Relaxed point defects in Li5NbO5 (C2/m)

Each is one defect in a periodic cell, named by the atoms that it adds and removes. Nearby atoms may have rearranged, and its site needn't be the most stable one. Unless it was free, the lattice is the bulk crystal's, which may come from another functional.

One O vacancy (Li40Nb8O39, charge +2), loosely relaxed in r2SCAN:
87
Lattice="9.6723 0 0.0065 1.8645 8.0203 -5.4784 -1.8645 8.0203 5.4784" pbc="T T T"
Li 4.383 8.017 -4.667
O 9.615 8.017 -4.562
O 7.543 6.034 -3.681
O 2.662 8.018 -3.664
O 7.541 10.001 -3.681
Li 3.05 6.034 -3.455
Li 7.726 8.018 -3.459
Li 3.051 10.001 -3.455
Nb 10.498 8.018 -2.933
Nb 0.954 4.006 -2.71
Nb 5.79 5.995 -2.729
O 5.837 8.018 -2.664
Nb 5.79 10.04 -2.728
Nb 0.955 12.027 -2.709
O 1.079 6.123 -2.436
O 1.08 9.915 -2.435
Li 3.927 8.019 -2.114
Li 3.697 3.968 -1.988
Li 3.697 12.068 -1.987
Li 8.515 6 -1.908
Li 8.514 10.037 -1.908
O 8.872 4.025 -1.765
O 4.027 6.084 -1.763
O 4.026 9.954 -1.761
O 8.872 12.012 -1.766
O 8.917 8.021 -1.732
O 6.678 1.998 -1.017
O 1.902 3.925 -0.966
O 6.725 5.961 -0.972
O 6.726 10.075 -0.971
O 1.904 12.11 -0.965
O 6.678 14.036 -1.016
Li 2.385 5.776 -0.858
Li 7.092 8.018 -0.866
Li 2.385 10.259 -0.856
Li 2.352 1.988 -0.845
Li 7.195 3.999 -0.829
Li 7.194 12.036 -0.83
Li 2.353 14.046 -0.845
Li 4.8 1.979 -0.014
Li 0.012 3.944 0.024
Li 4.853 6.017 -0.006
Li 4.853 10.017 -0.004
Li 0.012 12.092 0.024
Li 4.802 14.057 -0.014
Li 9.372 8.019 0.09
Li 7.236 2.045 0.756
Li 7.238 13.988 0.757
Li 2.516 3.938 0.883
Li 7.334 5.983 0.867
O 2.934 6.073 0.935
O 2.932 9.96 0.936
Li 7.333 10.051 0.867
Li 2.517 12.098 0.883
O 2.984 1.937 0.994
O 7.836 3.877 1.019
O 7.722 8.017 0.983
O 7.836 12.155 1.018
O 2.985 14.096 0.993
Li 2.612 8.017 1.11
O 0.773 8.016 1.665
O 0.828 3.95 1.8
O 5.652 5.966 1.773
O 5.652 10.065 1.773
O 0.828 12.083 1.799
Li 1.151 6.005 1.925
Li 5.983 8.017 1.945
Li 1.15 10.028 1.925
Li 6.037 3.984 1.974
Li 6.036 12.05 1.975
O 3.829 4.004 2.683
Nb 3.891 6.003 2.706
O 8.725 5.994 2.675
O 3.926 8.017 2.686
Nb 8.713 8.016 2.713
Nb 3.89 10.032 2.707
O 8.724 10.041 2.676
O 3.829 12.03 2.682
Li 6.619 5.995 3.492
Li 1.763 8.018 3.503
Li 6.62 10.039 3.493
O 2.136 6.042 3.661
O 6.981 8.017 3.689
O 2.135 9.994 3.662
O -0.016 8.018 4.458
Li 5.243 8.017 4.507
Li -1.75 8.018 5.379

One O vacancy (Li40Nb8O39), loosely relaxed in r2SCAN:
87
Lattice="9.6723 0 0.0065 1.8645 8.0203 -5.4784 -1.8645 8.0203 5.4784" pbc="T T T"
Li 4.37 8.015 -4.637
O 9.68 8.097 -4.48
O 7.529 6.033 -3.699
O 2.676 8.097 -3.687
O 7.51 10.026 -3.704
Li 3.005 6.026 -3.494
Li 7.876 8.035 -3.509
Li 3.139 10.024 -3.543
Nb 0.932 4.045 -2.741
O 5.769 4.015 -2.737
O 0.933 6.033 -2.74
Nb 5.771 6.018 -2.738
O 5.772 8.021 -2.739
Nb 0.932 8.178 -2.74
Nb 5.769 10.022 -2.739
Nb 0.933 11.876 -2.738
O 5.767 12.028 -2.736
Li 3.656 4.01 -1.972
Li 8.537 6.029 -1.984
Li 3.66 8.035 -1.966
Li 3.665 12.014 -1.968
Li 8.4 10.025 -1.933
O 8.845 4.012 -1.777
O 4.011 6.036 -1.779
O 8.862 8.097 -1.791
O 4.028 10.022 -1.772
O 8.861 11.952 -1.789
O 6.696 2.004 -0.985
O 1.87 4.012 -0.977
O 6.717 6.013 -0.978
O 1.859 8.098 -0.999
O 6.694 10.025 -0.97
O 1.86 11.951 -0.998
O 6.717 14.037 -0.98
Li 2.314 2.003 -0.874
Li 7.174 4.009 -0.856
Li 2.309 6.022 -0.871
Li 2.31 14.027 -0.869
Li 7.169 8.016 -0.84
Li 2.39 10.024 -0.8
Li 7.168 12.034 -0.839
Li 0.004 0.044 -0.009
Li 4.808 2.003 -0.005
Li 9.672 3.962 0
Li 4.837 6.015 0.001
Li 9.668 8.064 0.01
Li 4.866 10.023 0.006
Li 9.667 11.984 0.011
Li 4.838 14.036 0.001
Li 7.284 2.004 0.804
Li 2.505 4.012 0.841
Li 7.365 6.007 0.873
Li 2.498 8.019 0.858
Li 7.359 10.025 0.874
Li 2.498 12.029 0.857
Li 7.364 14.041 0.872
O 2.979 2.003 0.969
O 7.818 3.93 1.001
O 2.957 6.014 0.98
O 7.807 8.016 0.978
O 2.978 10.025 0.99
O 7.807 12.033 0.979
O 2.958 14.032 0.981
O 0.812 3.931 1.793
O 5.663 5.992 1.779
O 0.828 8.014 1.78
O 5.664 10.024 1.785
O 0.828 12.034 1.78
Li 6.015 3.994 1.968
Li 1.14 6.002 1.985
Li 6.018 8.018 1.972
Li 1.15 10.025 1.982
Li 6.019 12.031 1.973
O -0.932 5.994 2.737
Nb 3.906 6.017 2.74
Nb -0.932 7.984 2.737
O 3.905 8.014 2.737
O -0.931 10.024 2.735
Nb 3.906 10.023 2.741
Li 6.671 6.001 3.494
Li 1.791 8.018 3.507
Li 6.659 10.024 3.497
O 2.147 5.997 3.701
O 6.981 8.016 3.7
O 2.146 10.024 3.694
O 0.004 8.015 4.502
Li 5.31 8.019 4.621

One O vacancy (Li40Nb8O39, charge +1, atomic moments summing to 0.5 μB), loosely relaxed in r2SCAN:
87
Lattice="9.6723 0 0.0065 1.8645 8.0203 -5.4784 -1.8645 8.0203 5.4784" pbc="T T T"
Li 4.369 8.022 -4.651
O 9.669 7.976 -4.528
O 7.534 6.022 -3.687
O 2.683 8.04 -3.664
O 7.542 9.997 -3.685
Li 3.035 6.039 -3.482
Li 7.802 8.006 -3.472
Li 3.059 10.024 -3.473
Nb 10.547 8.104 -2.83
Nb 0.939 4.082 -2.733
Nb 5.782 5.994 -2.732
O 5.809 8.013 -2.671
Nb 5.788 10.031 -2.732
O 0.983 6.05 -2.631
O 1.043 9.991 -2.473
Li 3.839 8.017 -2.067
Li 3.671 3.977 -1.985
Li 3.688 12.058 -1.985
Li 8.514 6.004 -1.939
Li 8.507 10.05 -1.915
O 8.854 4 -1.773
O 4.016 6.035 -1.776
O 4.026 10.001 -1.768
O 8.861 12.024 -1.773
O 8.895 8.02 -1.735
O 6.678 1.986 -1.003
O 1.88 3.955 -0.974
O 6.718 5.97 -0.971
O 6.72 10.053 -0.973
O 1.896 12.109 -0.968
O 6.685 14.034 -1.001
Li 2.347 5.87 -0.871
Li 7.119 8.017 -0.861
Li 2.363 10.22 -0.86
Li 2.338 2.008 -0.848
Li 7.19 3.996 -0.829
Li 7.181 12.034 -0.837
Li 2.354 14.053 -0.839
Li 4.808 1.975 -0.009
Li 0.019 3.939 0.005
Li 4.835 6.005 -0.004
Li 4.845 10.017 -0.003
Li 0 12.048 0.012
Li 4.826 14.05 -0.008
Li 9.449 7.986 0.084
Li 7.269 2.02 0.78
Li 7.301 14.006 0.809
Li 2.512 3.972 0.863
O 2.949 6.035 0.947
Li 7.337 6.007 0.865
O 2.942 9.99 0.947
Li 7.338 10.057 0.863
Li 2.512 12.076 0.875
O 2.988 1.959 0.987
O 7.83 3.894 1.012
Li 2.577 8.015 1.015
O 7.752 8.012 0.979
O 7.811 12.073 0.992
O 2.982 14.082 0.991
O 0.793 8.013 1.717
O 0.828 3.968 1.792
O 5.655 5.983 1.774
O 5.649 10.04 1.775
O 0.824 12.047 1.785
Li 1.161 6.019 1.934
Li 1.151 10.038 1.936
Li 6.032 3.987 1.973
Li 5.994 8.015 1.951
Li 6.024 12.03 1.969
O 3.868 4.003 2.704
Nb 3.897 6.006 2.718
O 8.723 6.021 2.68
O 3.901 8.014 2.676
Nb 8.717 8.085 2.733
Nb 3.889 10.025 2.716
O 8.726 10.033 2.699
O 3.857 12.023 2.697
Nb -0.915 4.077 2.757
Li 6.622 6.012 3.498
Li 1.765 8.014 3.499
Li 6.621 10.039 3.498
O 2.144 6.034 3.673
O 6.974 8.011 3.691
O 2.136 9.999 3.672
O -0.023 8.007 4.481
Li 5.278 8.005 4.574
Li -1.812 7.989 5.433

One O vacancy (Li40Nb8O39, charge +2), loosely relaxed in HSE06:
87
Lattice="9.6723 0 0.0065 1.8645 8.0203 -5.4784 -1.8645 8.0203 5.4784" pbc="T T T"
Li 4.361 8.017 -4.669
O 9.619 8.017 -4.544
O 7.525 6.032 -3.685
O 2.642 8.018 -3.662
O 7.524 10.003 -3.685
Li 3.048 6.037 -3.441
Li 7.723 8.017 -3.446
Li 3.049 9.998 -3.441
Nb 10.493 8.018 -2.938
Nb 0.958 4.002 -2.709
Nb 5.788 5.992 -2.726
O 5.842 8.018 -2.657
Nb 5.788 10.044 -2.726
Nb 0.958 12.03 -2.708
O 1.08 6.129 -2.447
O 1.08 9.907 -2.446
Li 3.935 8.018 -2.127
Li 3.694 3.962 -1.999
Li 3.695 12.073 -1.999
Li 8.512 5.999 -1.918
Li 8.511 10.035 -1.918
O 8.888 4.025 -1.765
O 4.039 6.088 -1.76
O 4.039 9.947 -1.759
O 8.887 12.01 -1.765
O 8.937 8.018 -1.739
O 6.677 2.001 -1.031
O 1.905 3.927 -0.977
O 6.726 5.954 -0.985
O 6.726 10.08 -0.985
O 1.906 12.108 -0.976
O 6.677 14.033 -1.03
Li 2.397 5.775 -0.855
Li 7.108 8.017 -0.872
Li 2.396 10.259 -0.854
Li 2.369 1.992 -0.84
Li 7.216 4 -0.824
Li 7.215 12.035 -0.824
Li 2.37 14.043 -0.839
Li 4.796 1.976 -0.013
Li 0.013 3.942 0.026
Li 4.854 6.018 -0.006
Li 4.854 10.016 -0.006
Li 0.014 12.094 0.026
Li 4.796 14.059 -0.014
Li 9.367 8.018 0.089
Li 7.217 2.047 0.751
Li 7.218 13.987 0.751
Li 2.501 3.932 0.884
Li 7.316 5.987 0.863
O 2.936 6.08 0.95
O 2.935 9.955 0.95
Li 7.316 10.048 0.863
Li 2.502 12.104 0.884
O 2.985 1.93 1.008
O 7.842 3.867 1.034
O 7.727 8.017 0.989
O 7.842 12.168 1.033
O 2.986 14.104 1.008
Li 2.604 8.017 1.127
O 0.76 8.017 1.671
O 0.817 3.951 1.801
O 5.638 5.962 1.771
O 5.639 10.072 1.772
O 0.817 12.083 1.801
Li 1.156 6.008 1.934
Li 1.156 10.026 1.934
Li 6.044 3.982 1.982
Li 5.987 8.018 1.952
Li 6.044 12.053 1.983
O 3.822 4.005 2.683
Nb 3.89 6.002 2.704
O 8.722 5.995 2.671
O 3.931 8.017 2.689
Nb 8.711 8.016 2.71
Nb 3.89 10.033 2.704
O 8.722 10.039 2.67
O 3.822 12.03 2.683
Li 6.614 5.993 3.482
Li 1.757 8.017 3.504
Li 6.614 10.041 3.482
O 2.15 6.048 3.662
O 6.995 8.018 3.688
O 2.15 9.987 3.663
O -0.023 8.018 4.445
Li 5.259 8.017 4.506
Li -1.746 8.018 5.374

One O vacancy (Li40Nb8O39, charge +1, atomic moments summing to 0.5 μB), relaxed in HSE06:
87
Lattice="9.6723 0 0.0065 1.8645 8.0203 -5.4784 -1.8645 8.0203 5.4784" pbc="T T T"
Li 4.348 8.023 -4.655
O 9.673 7.957 -4.52
O 7.517 6.018 -3.689
O 2.668 8.045 -3.664
O 7.528 9.994 -3.686
Li 3.034 6.044 -3.469
Li 7.807 8.001 -3.463
Li 3.064 10.024 -3.462
Nb 10.546 8.12 -2.826
Nb 0.937 4.099 -2.733
Nb 5.781 5.993 -2.73
O 5.813 8.013 -2.669
Nb 5.788 10.03 -2.732
O 0.977 6.039 -2.64
O 1.048 9.991 -2.47
Li 3.842 8.017 -2.086
Li 3.668 3.974 -1.996
Li 8.512 6.001 -1.95
Li 3.688 12.061 -1.997
Li 8.504 10.054 -1.924
O 8.87 3.996 -1.774
O 4.029 6.042 -1.773
O 4.042 9.994 -1.766
O 8.878 12.028 -1.773
O 8.916 8.02 -1.731
O 6.677 1.983 -1.016
O 1.882 3.952 -0.985
O 6.72 5.965 -0.985
O 6.722 10.057 -0.989
O 1.899 12.114 -0.979
O 6.683 14.03 -1.016
Li 2.362 5.862 -0.869
Li 7.134 8.017 -0.863
Li 2.383 10.233 -0.857
Li 2.354 2.01 -0.845
Li 7.211 3.995 -0.826
Li 7.202 12.033 -0.835
Li 2.371 14.052 -0.834
Li 4.807 1.973 -0.009
Li 0.02 3.932 0.006
Li 4.835 6.009 -0.005
Li 4.846 10.016 -0.005
Li 0.002 12.046 0.014
Li 4.824 14.051 -0.007
Li 9.434 7.985 0.093
Li 7.251 2.017 0.774
Li 7.283 14.002 0.804
Li 2.496 3.971 0.862
Li 7.319 6.013 0.86
Li 7.32 10.057 0.859
Li 2.493 12.079 0.877
O 2.991 1.955 0.999
O 7.834 3.885 1.026
O 2.946 6.044 0.959
Li 2.566 8.016 1.038
O 7.751 8.014 0.99
O 2.942 9.982 0.959
O 7.812 12.072 1.003
O 2.982 14.087 1.005
O 0.777 8.014 1.719
O 0.816 3.971 1.794
O 5.641 5.981 1.77
O 5.634 10.044 1.772
O 0.81 12.046 1.787
Li 1.164 6.025 1.944
Li 1.154 10.038 1.946
Li 6.04 3.984 1.981
Li 5.997 8.016 1.96
Li 6.028 12.029 1.979
O 3.865 4.002 2.701
Nb 3.897 6.003 2.717
O 8.722 6.017 2.673
O 3.904 8.012 2.679
Nb 8.714 8.104 2.732
Nb 3.889 10.021 2.715
O 8.725 10.034 2.696
O 3.852 12.022 2.699
Nb -0.914 4.093 2.758
Li 6.616 6.013 3.486
Li 1.76 8.013 3.493
Li 6.615 10.041 3.486
O 2.158 6.037 3.674
O 6.988 8.012 3.689
O 2.149 9.994 3.674
O -0.027 8.005 4.467
Li 5.299 8 4.576
Li -1.814 7.982 5.433

One O vacancy (Li40Nb8O39), loosely relaxed in HSE06:
87
Lattice="9.6723 0 0.0065 1.8645 8.0203 -5.4784 -1.8645 8.0203 5.4784" pbc="T T T"
Li 4.322 8.033 -4.646
O 9.69 7.884 -4.521
O 7.509 6.003 -3.692
O 2.668 8.09 -3.669
O 7.529 9.995 -3.693
Li 3.006 6.067 -3.466
Li 7.89 7.988 -3.498
Li 3.068 10.03 -3.463
Nb 10.601 4.117 -2.747
Nb 5.775 6.004 -2.728
O 10.605 6.014 -2.738
O 5.788 8.014 -2.664
Nb 10.569 8.164 -2.742
Nb 5.787 10.026 -2.735
O 1.058 10.032 -2.405
Li 3.762 8.02 -2.053
Li 3.645 3.988 -1.988
Li 8.522 6.01 -1.969
Li 3.693 12.063 -1.998
Li 8.498 10.049 -1.926
O 8.861 3.988 -1.778
O 4.029 6.005 -1.779
O 8.878 8.043 -1.751
O 4.05 10.036 -1.767
O 8.875 12.037 -1.776
O 6.681 1.975 -1.01
O 1.866 3.969 -0.985
O 6.721 5.968 -0.983
O 6.721 10.047 -0.992
O 1.906 12.137 -0.973
O 6.686 14.015 -1.017
Li 2.343 2.016 -0.85
Li 2.326 5.954 -0.889
Li 7.148 8.019 -0.867
Li 7.216 3.989 -0.824
Li 2.385 10.223 -0.844
Li 7.192 12.03 -0.844
Li 2.377 14.061 -0.827
Li 4.814 1.974 -0.007
Li 0.035 3.947 -0.008
Li 4.819 6.004 -0.005
Li 4.848 10.012 -0.005
Li 9.661 12.027 0.019
Li 4.844 14.044 -0.006
Li 9.648 15.991 0.017
Li 9.492 7.962 0.077
Li 7.275 1.967 0.786
Li 2.493 3.99 0.844
Li 7.323 14.004 0.83
Li 7.327 6.024 0.859
Li 2.517 8.016 0.939
Li 7.325 10.046 0.854
Li 2.489 12.086 0.881
O 2.994 1.965 0.99
O 7.84 3.869 1.029
O 2.957 6.013 0.964
O 7.769 8.008 0.985
O 2.948 10.011 0.969
O 7.793 12.012 0.976
O 2.976 14.088 1.008
O 0.819 3.974 1.793
O 5.648 5.987 1.767
O 0.79 8.013 1.755
O 5.634 10.028 1.773
O 0.811 12.028 1.78
Li 1.17 6.027 1.938
Li 1.153 10.037 1.95
Li 6.044 3.98 1.978
Li 6.004 8.014 1.961
Li 6.025 12.02 1.975
O 3.89 4.003 2.702
Nb 3.901 6.011 2.714
O 8.719 6.021 2.668
O 3.898 8.011 2.674
Nb 8.721 8.111 2.743
Nb 3.889 10.023 2.718
O 8.724 10.026 2.712
O 3.871 12.019 2.707
Nb -0.909 4.097 2.762
Li 6.618 6.013 3.488
Li 1.767 8.012 3.487
Li 6.62 10.035 3.486
O 2.164 6.034 3.678
O 6.981 8.005 3.683
O 2.151 9.997 3.68
O -0.024 7.994 4.477
Li 5.327 7.975 4.623

One interstitial Ag atom (AgLi10Nb2O10, net moment 1 μB), relaxed in r2SCAN with the lattice free:
23
Lattice="-4.9017 2.0925 -0.0234 -3.0248 -2.0702 -5.5604 -1.8653 -4.1806 5.5533" pbc="T T T"
O -4.971 -1.862 -4.542
O -7.219 0.258 -3.781
Nb -4.016 -2.228 -2.834
O -4.091 0.074 -2.676
Li -6.17 -0.2 -2.189
O -5.763 -2.152 -1.901
O -8 -3.921 -1.092
O -3.052 -2.161 -1.092
Li -7.406 -2.056 -0.885
Li -2.419 -0.251 -0.835
Ag -4.794 0.44 -0.187
Li -5.064 -5.581 0.042
Li -4.946 -2.078 -0.018
Li -7.457 -4.097 0.78
Li -2.399 -2.273 0.856
O -6.847 -2.109 1.029
O -4.147 -2.165 1.818
Li -3.754 -0.214 1.983
Li -3.737 -4.121 2.093
O -0.948 -2.04 2.588
Nb -5.902 -2.208 2.758
Li -3.202 -2.06 3.523
O -2.713 -3.953 3.753
